Relaxed structures from a DFT study of Ga on Hf's site near the interface of amorphous HfO2 on amorphous InGaZn4O7

They can include metastable forms and reference structures, such as a clean host or a free molecule. Learned potentials proposed many of the starting structures, and made any amorphous part.

A periodic cell (Ga12Hf39In11O157Zn44, charge -1), relaxed in r2SCAN:
263
Lattice="11 0 0 0 11 0 0 0 26.5684" pbc="T T T"
O 4.387 8.62 0.198
O 10.98 7.12 0.547
O 2.943 6.507 0.7
In 1.444 2.507 0.823
O 6.787 8.962 0.922
O 9.734 9.492 0.852
Zn 0.19 10.761 1.031
Zn 7.345 7.096 1.096
O 6.173 5.54 1.331
Zn 5.919 1.775 1.408
O 1.299 4.471 1.477
Zn 2.843 8.366 1.484
O 5.155 10.971 1.543
O 1.836 9.941 1.638
In 8.01 10.503 1.574
O 10.855 1.563 2.019
Zn 4.428 6.03 1.976
Zn 3.322 0.062 2.176
Zn 10.178 7.927 2.152
O 7.807 1.424 2.328
O 2.613 1.865 2.469
Zn 5.537 9.139 2.482
O 5.423 3.203 2.604
O 8.902 4.118 2.672
Zn 6.926 4.355 2.692
Ga 9.303 2.353 2.768
O 8.438 7.25 2.773
O 4.256 7.8 2.914
Zn 1.476 5.171 3.218
O 3.456 5.413 3.623
O 7.043 9.954 3.58
Zn 0.986 1.833 3.707
In 3.732 3.205 3.724
O 0.117 6.5 3.663
O 10.245 9.168 3.911
O 3.975 10.597 4.044
In 9.051 5.704 4.108
Zn 5.784 0.231 4.376
Zn 8.2 8.663 4.404
O 9.956 1.88 4.514
O 1.716 3.517 4.454
O 7.096 4.881 4.623
Ga 3.624 7.046 4.609
O 2.183 8.343 4.588
Zn 10.126 10.939 4.702
Ga 0.393 7.955 4.771
O 5.018 2.056 5.04
O 1.245 0.293 5.101
Ga 2.715 10.028 5.174
Zn 6.351 3.363 5.454
O 8.274 7.202 5.657
O 5.033 7.369 5.751
Zn 1.04 4.68 5.92
O 10.041 4.958 5.86
Zn 9.545 3.068 6.094
Zn 6.528 6.141 6.088
O 8.894 10.424 6.11
O 2.355 6.093 6.282
O 5.991 10.847 6.395
Ga 1.159 1.346 6.649
O 0.077 7.955 6.585
O 7.751 2.429 6.73
Zn 4.649 1.307 6.768
Zn 5.343 8.989 6.757
Ga 7.672 0.514 6.933
O 0.432 2.988 6.941
O 5.33 4.495 6.861
O 3.258 9.482 6.896
In 9.456 6.574 7.31
O 2.831 1.13 7.402
Zn 10.162 9.578 7.365
Zn 3.706 5.316 7.473
Zn 1.988 7.673 7.559
O 0.112 0.284 7.744
O 7.609 5.54 7.938
In 6.553 3.662 8.404
O 6.329 8.364 8.361
O 5.202 2.02 8.513
Ga 2.645 10.459 8.474
O 7.708 0.28 8.746
Zn 0.646 3.887 8.726
O 10.67 5.566 8.716
O 3.496 6.909 8.846
O 9.368 8.401 8.757
O 2.602 4.161 8.871
O 1.471 9.07 8.902
Zn 3.3 2.372 9.223
Ga 0.241 0.932 9.476
Zn 4.619 8.373 9.487
Zn 5.742 0.529 9.59
In 6.705 6.478 9.568
O 4.189 10.266 9.578
O 2.047 0.778 9.839
In 7.685 9.358 9.836
O 10.763 2.615 9.893
O 5.329 4.908 9.989
In 10.882 8.931 10.298
Zn 8.238 1.373 10.407
O 7.341 3.144 10.375
In 3.279 5.506 10.444
Ga 10.256 5.909 10.445
O 10.116 10.877 10.415
O 8.406 6.15 10.833
O 6.081 8.004 10.874
O 6.882 0.002 11.081
O 3.994 2.176 11.084
O 0.513 7.114 11.065
Zn 5.555 3.379 11.366
In 3.315 0.057 11.531
Zn 8.376 4.303 11.618
O 8.925 8.908 11.55
O 10.381 4.57 11.721
Zn 10.783 2.662 11.871
O 3.696 6.958 12.021
O 1.571 9.906 12.031
O 2.233 4.652 12.083
Zn 2.095 8.059 12.063
O 9.067 1.641 12.202
Zn 9.445 10.675 12.3
Zn 2.686 2.714 12.501
Zn 8.222 7.379 12.512
O 4.682 9.783 12.488
Ga 5.134 8.008 12.577
Zn 6.302 10.816 12.925
Zn 0.495 5.647 12.998
O 5.107 4.128 13.105
O 0.935 1.913 13.261
O 3.632 0.957 13.488
O 8.128 4.129 13.523
O 6.481 7.065 13.458
O 6.425 1.694 13.606
Zn 3.468 5.206 13.579
Ga 8.172 2.297 13.742
O 9.58 6.675 13.725
O 1.389 7.333 13.688
Zn 1.035 10.93 13.763
O 10.191 10.068 13.989
Zn 6.446 5.053 14.082
Zn 10.645 8.202 14.236
O 7.019 9.67 14.335
O 3.01 3.293 14.416
Hf 4.794 2.306 14.682
O 0.034 4.594 14.681
O 4.405 8.393 14.683
Zn 4.003 10.385 14.702
O 9.168 1.385 14.934
Hf 1.119 3.051 15.148
O 2.04 10.134 15.261
Hf 9.293 5.486 15.411
O 3.092 5.937 15.372
Hf 2.486 7.846 15.365
Hf 8.599 10.387 15.409
Hf 6.489 7.861 15.514
O 7.275 5.899 15.651
O 5.284 3.863 15.942
O 8.54 8.236 15.882
O 4.744 0.779 16.015
O 0.533 7.994 16.019
O 8.453 3.809 16.188
O 0.119 1.973 16.398
O 7.463 0.693 16.501
O 2.085 3.62 16.86
O 5.286 6.602 16.904
Hf 9.066 2.058 17.02
O 6.002 9.136 17.014
Hf 3.622 4.902 17.088
O 9.559 10.194 17.124
O 9.799 6.158 17.206
O 2.962 8.709 17.198
Ga 1.827 10.226 17.225
Hf 6.779 4.555 17.425
Hf 10.096 8.193 17.39
Hf 5.878 0.159 17.659
O 2.12 0.829 17.943
O 10.384 3.72 18.198
Hf 4.56 7.941 18.2
O 7.444 2.803 18.267
Hf 0.963 2.379 18.398
O 0.575 9.387 18.423
O 5.003 4.228 18.471
O 3.115 6.285 18.458
O 10.126 1.227 18.565
O 7.68 5.761 18.756
O 4.701 9.921 18.894
O 7.432 0.169 19.033
O 8.958 8.512 19.075
O 5.146 1.523 19.191
Hf 9.619 5.198 19.24
O 2.338 3.792 19.375
O 0.38 6.854 19.403
Hf 9.326 10.622 19.445
O 5.673 7.443 19.851
Hf 4.215 3.231 20.086
Hf 1.866 5.64 20.196
Hf 7.252 1.984 20.26
Hf 1.058 8.733 20.291
O 8.656 3.637 20.425
Hf 7.694 7.69 20.384
O 0.684 1.996 20.501
O 2.403 10.308 20.469
Hf 4.381 10.952 20.537
O 10.958 4.704 20.811
O 2.707 7.588 20.791
O 8.95 1.069 20.881
O 10.855 10.281 20.945
O 8.951 6.37 21.042
O 5.939 3.383 21.118
O 3.383 1.645 21.172
O 3.683 5.071 21.23
O 8.31 9.505 21.314
O 6.167 0.514 21.429
Hf 10.044 2.69 21.513
Hf 4.703 7.317 21.685
Hf 1.602 0.695 21.758
O 4.705 9.421 21.867
O 10.967 7.958 22.051
O 6.69 7.978 22.219
O 1.448 5.893 22.373
Hf 10.247 5.849 22.525
O 7.883 2.48 22.736
O 5.813 5.849 22.679
Hf 6.568 10.051 22.729
Hf 9.876 9.842 22.771
O 10.875 1.101 22.913
O 1.67 9.728 22.935
O 1.82 3.285 22.979
Hf 6.6 4.016 22.985
O 10.341 3.861 23.201
Hf 3.05 4.697 23.189
O 3.616 7.218 23.392
Hf 1.59 7.727 23.381
O 8.323 5.43 23.524
O 4.684 3.452 23.65
O 8.289 10.818 23.601
O 2.379 0.997 23.743
O 8.874 8.202 23.76
Hf 7.126 7.049 24.108
O 5.736 0.557 24.241
Hf 0.582 2.455 24.434
O 0.038 6.706 24.486
O 6.032 8.853 24.548
Hf 7.804 1.477 24.656
O 10.806 9.653 24.679
Hf 4.07 1.861 24.849
Zn 9.168 4.085 24.917
O 2.557 5.616 24.943
Hf 1.841 10.429 24.927
O 7.199 3.533 25.019
O 9.59 2.051 25.12
O 2.192 8.421 25.224
O 5.615 6.11 25.296
Hf 3.931 7.172 25.502
O 2.409 2.866 25.585
Hf 9.891 8.086 25.604
O 0.023 4.079 25.742
O 3.657 10.998 25.75
O 8.217 7.017 25.926
O 0.843 0.839 26.046
Hf 5.556 10.17 26.07
O 7.262 0.399 26.348
Zn 5.905 4.378 26.265
O 5.085 2.591 26.395
Hf 1.114 5.637 26.397

A periodic cell (Ga12Hf39In11O157Zn44, charge +1), relaxed in r2SCAN:
263
Lattice="11 0 0 0 11 0 0 0 26.5684" pbc="T T T"
O 4.415 8.579 0.118
O 10.953 7.091 0.575
O 2.956 6.443 0.671
In 1.439 2.517 0.851
O 6.764 8.941 0.943
O 9.71 9.47 0.901
Zn 7.342 7.088 1.13
Zn 0.124 10.781 1.053
O 6.172 5.532 1.321
O 1.892 9.972 1.297
Zn 5.909 1.773 1.448
Zn 2.869 8.352 1.43
O 1.269 4.472 1.485
O 5.182 10.962 1.512
In 7.987 10.483 1.618
O 10.837 1.557 2.032
Zn 4.425 6.003 1.989
Zn 3.32 0.056 2.104
Zn 10.162 7.907 2.196
O 7.785 1.431 2.309
O 2.613 1.845 2.466
Zn 5.522 9.132 2.533
O 5.379 3.237 2.562
O 8.882 4.12 2.683
Zn 6.912 4.355 2.712
Ga 9.282 2.356 2.784
O 8.413 7.253 2.79
O 4.215 7.796 2.871
Zn 1.461 5.185 3.22
O 3.448 5.412 3.617
O 7.031 9.955 3.591
Zn 0.972 1.845 3.713
In 3.715 3.208 3.736
O 0.107 6.521 3.655
O 10.252 9.187 3.912
O 3.975 10.583 3.971
In 9.033 5.715 4.125
Zn 5.768 0.246 4.379
O 1.705 3.528 4.436
O 9.947 1.887 4.521
Zn 8.21 8.722 4.491
O 7.072 4.891 4.619
Ga 3.595 7.041 4.621
O 2.182 8.373 4.555
Zn 10.143 10.952 4.727
Ga 0.399 7.971 4.771
O 5.021 2.073 5.022
O 1.266 0.311 5.083
Ga 2.738 10.047 5.157
Zn 6.361 3.372 5.485
O 8.264 7.208 5.668
O 5.045 7.4 5.701
Zn 1.044 4.711 5.908
O 10.043 4.979 5.859
Zn 9.561 3.085 6.11
Zn 6.516 6.159 6.097
O 8.878 10.394 6.092
O 2.384 6.124 6.237
O 5.997 10.866 6.375
Ga 1.182 1.378 6.629
O 0.093 7.963 6.578
O 7.762 2.439 6.723
Zn 5.35 9 6.744
Zn 4.678 1.331 6.772
Ga 7.682 0.521 6.923
O 0.464 3.024 6.917
O 5.339 4.52 6.866
O 3.291 9.514 6.875
In 9.457 6.601 7.321
O 2.853 1.154 7.379
Zn 10.2 9.598 7.365
Zn 3.705 5.33 7.465
Zn 1.995 7.713 7.544
O 0.082 0.343 7.692
O 7.609 5.566 7.957
O 6.335 8.379 8.348
In 6.576 3.692 8.418
O 5.224 2.051 8.511
Ga 2.673 10.505 8.462
O 7.699 0.304 8.737
Zn 0.644 3.918 8.707
O 10.684 5.599 8.708
O 9.392 8.424 8.738
O 3.493 6.951 8.818
O 1.459 9.146 8.835
O 2.607 4.185 8.868
Zn 3.324 2.403 9.214
Ga 0.241 0.974 9.429
Zn 4.629 8.407 9.469
Zn 5.761 0.577 9.624
In 6.719 6.508 9.596
O 4.197 10.303 9.595
O 2.048 0.844 9.815
O 10.656 2.642 9.795
In 7.702 9.38 9.794
O 5.339 4.933 10
In 10.927 8.987 10.291
Zn 8.29 1.404 10.397
O 7.377 3.167 10.396
In 3.287 5.567 10.419
Ga 10.277 5.967 10.436
O 10.109 10.925 10.374
O 8.423 6.17 10.851
O 6.054 8.049 10.869
O 0.549 7.16 11.021
O 6.933 0.026 11.09
O 4.082 2.143 11.069
Zn 5.595 3.413 11.361
In 3.328 0.065 11.535
O 8.94 8.909 11.489
Zn 8.414 4.331 11.636
O 10.412 4.617 11.706
Zn 10.771 2.698 11.753
O 1.6 9.888 11.95
O 2.284 4.685 12.051
O 3.724 6.959 12.053
Zn 2.087 8.04 12.107
Zn 9.404 10.674 12.233
O 9.095 1.649 12.269
Zn 2.739 2.778 12.36
Zn 8.284 7.421 12.519
Ga 5.151 8.018 12.602
O 4.725 9.824 12.575
O 1.042 1.951 12.949
Zn 6.409 10.797 12.939
Zn 0.529 5.572 13.032
O 5.16 4.104 13.13
O 6.541 7.09 13.431
O 3.613 0.943 13.537
O 8.182 4.143 13.561
Zn 3.514 5.257 13.558
O 6.485 1.665 13.673
O 1.398 7.219 13.68
Zn 1.038 10.992 13.667
Ga 8.216 2.31 13.791
O 9.532 6.705 13.838
O 10.219 10.02 13.849
Zn 6.496 5.129 13.992
O 3.03 3.312 14.342
Zn 10.745 8.163 14.282
O 7.197 9.65 14.324
O 10.94 4.39 14.639
Zn 4.036 10.288 14.64
Hf 4.814 2.272 14.652
O 4.492 8.295 14.689
Hf 1.206 2.902 14.97
O 2.071 9.868 15.052
O 9.078 1.456 15.158
Hf 9.304 5.377 15.389
O 3.132 5.838 15.408
Hf 8.819 10.286 15.403
O 0.709 1.123 15.506
Hf 2.468 7.774 15.46
Hf 6.522 7.885 15.516
O 7.28 5.939 15.618
O 4.847 0.716 15.996
O 5.184 3.785 15.995
O 0.527 7.545 16.052
O 8.508 8.35 16.128
O 8.266 3.822 16.247
O 10.479 9.89 16.523
Ga 1.187 10.667 16.581
O 7.651 0.331 16.754
O 1.924 3.375 16.822
O 5.359 6.481 17.019
O 5.841 9.066 17.006
Hf 3.479 4.698 17.063
Hf 8.787 2.097 17.191
O 2.862 8.521 17.243
O 9.729 6.003 17.254
Hf 6.628 4.707 17.376
Hf 10.206 8.026 17.498
Hf 5.818 0.023 17.685
O 1.856 0.643 17.947
O 10.288 3.463 18.07
Hf 4.456 7.869 18.186
O 10.081 0.97 18.318
O 7.26 2.76 18.292
O 3.021 6.114 18.416
Hf 0.923 2.258 18.518
O 4.919 4.185 18.482
O 7.642 5.751 18.834
O 0.067 9.349 18.843
O 8.633 8.588 18.864
O 4.681 9.839 18.962
O 7.401 0.134 19.101
O 5.073 1.44 19.216
Hf 9.579 5.09 19.212
O 2.295 3.692 19.323
O 0.323 6.782 19.315
Hf 9.367 10.483 19.612
O 5.614 7.351 19.85
Hf 4.18 3.183 20.079
Hf 1.861 5.617 20.104
Hf 7.642 7.578 20.248
Hf 7.211 1.945 20.281
O 8.651 3.574 20.36
Hf 1.064 8.749 20.409
O 0.618 1.914 20.518
O 2.39 10.289 20.593
Hf 4.353 10.916 20.573
O 2.747 7.522 20.68
O 8.968 1.077 20.848
O 10.947 4.617 20.76
O 9.011 6.349 20.955
O 5.912 3.347 21.114
O 10.892 10.325 21.141
O 3.355 1.617 21.222
O 3.61 4.963 21.225
O 8.373 9.454 21.308
O 6.191 0.478 21.437
Hf 10.015 2.688 21.568
Hf 4.688 7.314 21.671
Hf 1.587 0.686 21.88
O 4.742 9.388 21.891
O 10.986 7.939 22.085
O 6.731 7.91 22.155
O 1.415 5.875 22.345
Hf 10.248 5.855 22.484
O 7.903 2.497 22.701
O 5.791 5.828 22.654
Hf 6.65 9.953 22.677
O 1.742 3.177 22.947
Hf 9.922 9.817 22.898
O 10.834 1.128 22.984
Hf 6.528 4.002 22.959
O 1.64 9.689 23.075
O 10.328 3.891 23.214
Hf 2.952 4.62 23.153
O 3.604 7.237 23.394
O 8.306 5.416 23.492
Hf 1.577 7.667 23.475
O 4.632 3.436 23.636
O 8.3 10.835 23.572
O 2.358 0.949 23.842
O 8.868 8.198 23.789
Hf 7.127 7.032 24.103
O 5.745 0.596 24.247
Hf 0.555 2.428 24.502
O 10.987 6.686 24.506
O 6.116 8.87 24.495
Hf 7.75 1.434 24.664
O 10.773 9.658 24.804
Hf 4.061 1.839 24.854
Zn 9.138 4.078 24.876
O 2.477 5.62 24.872
O 7.171 3.513 24.983
O 9.533 2.1 25.141
Hf 1.849 10.38 25.092
O 5.62 6.071 25.262
O 2.15 8.346 25.311
Hf 3.92 7.1 25.492
O 2.425 2.887 25.604
O 0.001 4.07 25.748
Hf 9.859 8.058 25.669
O 3.697 10.999 25.78
O 8.18 6.983 25.935
O 0.8 0.881 26.064
Hf 5.585 10.141 26.057
O 7.317 0.326 26.323
Zn 5.926 4.383 26.279
O 5.155 2.586 26.386
Hf 1.092 5.628 26.404

A periodic cell (Ga12Hf39In11O157Zn44, charge +2, net moment 1 μB), relaxed in r2SCAN:
263
Lattice="11 0 0 0 11 0 0 0 26.5684" pbc="T T T"
O 4.374 8.599 0.133
O 10.926 7.095 0.548
O 2.934 6.462 0.663
In 1.44 2.489 0.854
O 6.744 8.959 0.925
O 9.704 9.474 0.853
Zn 0.143 10.764 1.037
Zn 7.335 7.11 1.125
O 6.163 5.556 1.326
Zn 5.923 1.773 1.436
O 1.858 9.96 1.447
O 1.267 4.455 1.48
Zn 2.85 8.357 1.463
O 5.154 10.985 1.504
In 7.986 10.485 1.589
O 10.839 1.545 2.014
Zn 4.41 6.011 1.981
Zn 3.311 0.049 2.153
Zn 10.167 7.914 2.181
O 7.786 1.426 2.298
O 2.61 1.845 2.477
O 5.367 3.243 2.524
Zn 5.521 9.134 2.527
O 8.883 4.112 2.664
Zn 6.909 4.354 2.699
Ga 9.287 2.35 2.766
O 8.419 7.25 2.781
O 4.22 7.793 2.877
Zn 1.46 5.16 3.225
O 3.446 5.404 3.613
O 0.11 6.505 3.643
O 7.042 9.946 3.577
Zn 0.973 1.83 3.721
In 3.725 3.202 3.733
O 10.256 9.166 3.901
O 3.994 10.567 3.999
In 9.046 5.697 4.113
Zn 5.791 0.234 4.38
O 1.713 3.513 4.446
Zn 8.207 8.674 4.445
O 9.954 1.872 4.502
O 7.083 4.873 4.609
Ga 3.609 7.03 4.615
O 2.187 8.347 4.572
Zn 10.144 10.933 4.703
Ga 0.401 7.95 4.764
O 5.04 2.063 5.01
O 1.27 0.289 5.095
Ga 2.741 10.024 5.165
Zn 6.377 3.359 5.483
O 8.282 7.184 5.664
O 5.054 7.377 5.705
Zn 1.057 4.676 5.925
O 10.06 4.952 5.854
Zn 9.572 3.06 6.097
Zn 6.532 6.141 6.084
O 8.902 10.397 6.095
O 2.391 6.09 6.259
O 6.016 10.851 6.381
Ga 1.188 1.338 6.65
O 0.097 7.933 6.575
O 7.777 2.421 6.731
Zn 5.378 8.984 6.723
Zn 4.682 1.314 6.757
Ga 7.7 0.505 6.927
O 0.459 2.982 6.939
O 5.363 4.498 6.874
O 3.304 9.483 6.88
In 9.482 6.556 7.315
Zn 10.197 9.567 7.343
O 2.867 1.127 7.394
Zn 3.722 5.294 7.465
Zn 2.009 7.665 7.537
O 0.126 0.281 7.732
O 7.646 5.516 7.957
O 6.365 8.338 8.332
In 6.606 3.647 8.409
O 5.249 2.018 8.502
Ga 2.691 10.454 8.464
O 7.734 0.274 8.745
Zn 0.652 3.867 8.73
O 10.681 5.545 8.741
O 9.402 8.389 8.732
O 3.513 6.886 8.842
O 2.618 4.143 8.875
O 1.505 9.068 8.861
Zn 3.336 2.357 9.2
Zn 4.65 8.351 9.414
Ga 0.278 0.912 9.467
Zn 5.808 0.536 9.587
In 6.753 6.452 9.582
O 4.25 10.254 9.574
O 2.087 0.77 9.833
In 7.715 9.342 9.783
O 10.743 2.583 9.886
O 5.367 4.89 10.017
In 10.925 8.914 10.257
Zn 8.314 1.374 10.424
O 7.396 3.122 10.407
In 3.315 5.482 10.429
O 10.145 10.865 10.414
Ga 10.283 5.882 10.476
O 6.083 7.994 10.842
O 8.429 6.097 10.882
O 6.954 -0.001 11.102
O 4.068 2.139 11.052
O 0.531 7.105 11.067
Zn 5.6 3.362 11.348
In 3.424 0.02 11.498
O 8.934 8.848 11.493
Zn 8.425 4.253 11.671
Zn 10.817 2.617 11.848
O 10.434 4.543 11.764
O 1.688 9.818 11.905
O 2.3 4.598 12.092
O 3.74 6.891 12.085
Zn 2.101 7.955 12.059
Zn 9.346 10.62 12.23
O 9.117 1.614 12.315
Zn 2.768 2.674 12.468
Zn 8.248 7.362 12.513
Ga 5.187 7.981 12.523
O 4.77 9.775 12.593
Zn 6.428 10.814 12.96
O 5.169 4.042 13.144
Zn 0.611 5.489 13.052
O 1.018 1.808 13.162
O 3.767 1.001 13.456
O 6.5 7.072 13.473
Zn 1.058 10.821 13.521
O 8.197 4.114 13.603
Zn 3.538 5.193 13.563
O 1.384 7.24 13.707
O 6.594 1.633 13.809
O 9.498 6.658 13.846
O 10.233 10.014 13.847
Ga 8.329 2.276 13.901
Zn 6.481 5.091 14.053
Zn 10.671 8.133 14.184
O 7.275 9.639 14.303
O 2.987 3.261 14.458
Zn 4.089 10.365 14.631
Hf 4.867 2.299 14.675
O 0.009 4.35 14.673
O 4.472 8.359 14.781
O 2.107 9.993 14.969
Hf 1.178 2.797 15.088
O 9.4 1.518 15.21
Hf 9.287 5.279 15.338
O 3.118 5.918 15.345
Hf 2.541 7.847 15.348
Hf 8.833 10.293 15.411
Hf 6.526 7.896 15.549
O 7.293 5.957 15.661
O 4.813 0.774 16.033
O 5.207 3.888 15.956
O 0.47 7.824 16.016
O 8.23 3.761 16.227
O 8.527 8.417 16.177
O 0.941 1.262 16.35
O 10.661 9.836 16.532
O 7.605 0.41 16.559
Ga 1.498 10.378 16.773
O 1.906 3.563 16.866
Hf 3.486 4.823 17.034
O 5.301 6.584 16.99
O 5.851 9.121 17.015
Hf 8.755 2.045 17.227
O 9.771 5.98 17.159
O 2.734 8.791 17.179
Hf 6.633 4.709 17.384
Hf 10.15 7.964 17.593
Hf 5.863 0.084 17.682
O 2.088 0.567 18.115
O 10.256 3.443 18.095
Hf 4.397 7.97 18.17
O 10.101 0.9 18.267
O 7.243 2.85 18.307
O 2.954 6.263 18.332
Hf 0.908 2.3 18.391
O 4.884 4.268 18.455
O 7.652 5.829 18.785
O 8.603 8.633 18.855
O 0.063 9.317 18.885
O 4.666 9.914 18.938
O 7.452 0.267 19.031
O 5.081 1.507 19.208
Hf 9.555 5.1 19.209
O 0.19 6.71 19.212
O 2.246 3.753 19.324
Hf 9.327 10.534 19.626
O 5.553 7.422 19.791
Hf 4.153 3.25 20.057
Hf 1.794 5.652 20.083
Hf 7.6 7.619 20.245
Hf 7.184 1.977 20.302
O 0.591 1.964 20.434
O 8.615 3.623 20.384
Hf 1.069 8.853 20.482
O 2.354 10.404 20.501
O 2.693 7.576 20.627
Hf 4.345 10.994 20.556
O 10.914 4.657 20.758
O 8.951 1.12 20.851
O 8.95 6.379 20.962
O 5.873 3.411 21.097
O 3.334 1.692 21.188
O 3.576 5.047 21.176
O 10.859 10.401 21.157
O 8.332 9.474 21.287
O 6.144 0.513 21.441
Hf 10.01 2.728 21.542
Hf 4.64 7.344 21.643
Hf 1.555 0.782 21.829
O 4.668 9.43 21.861
O 6.661 7.956 22.128
O 10.937 7.973 22.066
O 1.373 5.92 22.309
Hf 10.196 5.881 22.491
O 5.737 5.863 22.631
O 7.828 2.519 22.712
Hf 6.56 9.992 22.683
Hf 6.49 4.035 22.948
Hf 9.841 9.81 22.863
O 10.836 1.215 22.961
O 1.743 3.244 22.956
O 1.675 9.691 22.969
Hf 2.949 4.698 23.129
O 10.293 3.929 23.198
O 3.548 7.228 23.358
O 8.235 5.405 23.511
Hf 1.523 7.691 23.467
O 4.597 3.468 23.625
O 8.249 10.838 23.567
O 2.375 0.98 23.772
O 8.819 8.191 23.756
Hf 7.066 7.057 24.083
O 5.699 0.598 24.236
Hf 0.537 2.485 24.491
O 10.94 6.695 24.478
O 6.039 8.877 24.489
Hf 7.715 1.448 24.646
O 10.777 9.627 24.714
Hf 4.026 1.85 24.805
Zn 9.101 4.095 24.864
O 2.435 5.648 24.866
O 7.113 3.515 25.014
Hf 1.829 10.414 24.988
O 9.495 2.134 25.119
O 5.572 6.092 25.247
O 2.14 8.398 25.276
Hf 3.879 7.14 25.484
O 2.416 2.88 25.616
Hf 9.823 8.063 25.648
O 10.969 4.091 25.734
O 3.645 0.023 25.765
O 8.143 7 25.909
O 0.779 0.869 26.012
Hf 5.539 10.158 26.071
O 7.277 0.349 26.312
Zn 5.905 4.441 26.294
O 5.186 2.618 26.354
Hf 1.075 5.623 26.42
